CaNa2S2 (P-3m1)

This crystal was modelled from CaH2S2 (P-3m1; itself a constructed crystal) by replacing H by Na.

Method
VASP relaxed the cell in r2SCAN+D3(BJ), with PBE PAW potentials (Na_pv, S, Ca_sv), a 520 eV cutoff, Gaussian smearing of 0.02 eV. That geometry also served for the hybrid HSE06+D3(BJ) (VASP).

Computing times, on virtual CPUs of a shared Intel Xeon server
Method | k-points | One run
r2SCAN+D3(BJ) (VASP) | 6×6×4 | 68 s on 1 CPU
mBEEF (VASP) | 6×6×4 | 83 s on 1 CPU
r2SCAN+rVV10 (VASP) | 6×6×4 | 4.1 min on 1 CPU
B1WC (VASP) | 3×3×2 | 53 s on 1 CPU
HSE06+D3(BJ) (VASP) | 3×3×2 | 78 s on 1 CPU
HSE06+BSE (VASP) | 9×9×6 | 36 min on 16 CPUs
One run is the wall time to compute the 5-atom cell from scratch, at fixed geometry with those k-points, plus any analysis of its bands, orbitals and charges, which differs between methods. The time of a method with +BSE in its name includes its semilocal bands and screening, but not the run whose gap it borrows.

An atom moved by 1.2 Å as the cell relaxed, so its bonds may not be those that it was built with. The cell's proportions changed by 22% as it relaxed. The formation energy's elemental references include the S8 molecule. A mobility here is the drift mobility that phonons alone allow, with no impurities, defects or alloy disorder; a Hall mobility can be 0.6 to 2 times that. It is from the Boltzmann equation at the r2SCAN+D3(BJ) geometry, with bands fitted to a separate HSE06 run and spin–orbit coupling added. The phonons and couplings are PBEsol's, as the program for them takes no meta-GGA. The phonons are adjusted to match the speeds of sound and zone-centre vibrations of r2SCAN+D3(BJ) (VASP), and PBEsol's permittivity is lowered by a rule tuned to measured ones. In tests with r2SCAN the mobility was 0.7 to 1.2 times the highest measured one for the purest crystals (Si, Ge, GaAs and InP). Across 33 crystals this ratio was typically 1.3, as it was with PBEsol, and between 0.8 and 5 in four cases out of five. A change of under about 10% can be numerical.

Structure
The crystal is trigonal (P-3m1). Its primitive cell in extended XYZ format, in Å:
5
Lattice="4.2731 0 0 -2.1365 3.7006 0 0 0 6.9969" pbc="T T T"
Na 0 2.467 4.397
Na 2.137 1.234 2.6
S 0 2.467 1.555
S 2.137 1.234 5.442
Ca 0 0 0

Stability
At 0 K, r2SCAN+D3(BJ) finds no imaginary vibration at the zone centre.

Properties
Band gap (eV): r2SCAN+D3(BJ) gives 3.74, HSE06+D3(BJ) gives 4.13
Formation energy (eV/atom): r2SCAN+D3(BJ) gives −1.780
Volume per atom (Å³): r2SCAN+D3(BJ) gives 22.13
Electron mobility at 300 K (mean over directions), in cm²/(V s): r2SCAN+D3(BJ) gives 99.2

In r2SCAN+D3(BJ) the gap is nearly direct; the valence edge is mainly S p; the conduction edge is mainly S s and Na s. Excitons were added by the Bethe-Salpeter equation (HSE06+BSE, in VASP), on PBEsol bands moved rigidly to the gap of HSE06+D3(BJ). The equation's k-mesh and limited bands can put its refractive index 5% off, or 10% near the absorption edge. HSE06's gap is often 1 to 3 eV too narrow in a wide-gap crystal, and about 1 eV in a thin film, which puts the excitons too low by as much, and an index up to 15% too high. In HSE06+BSE, the mean refractive index at 589 nm is 2.28.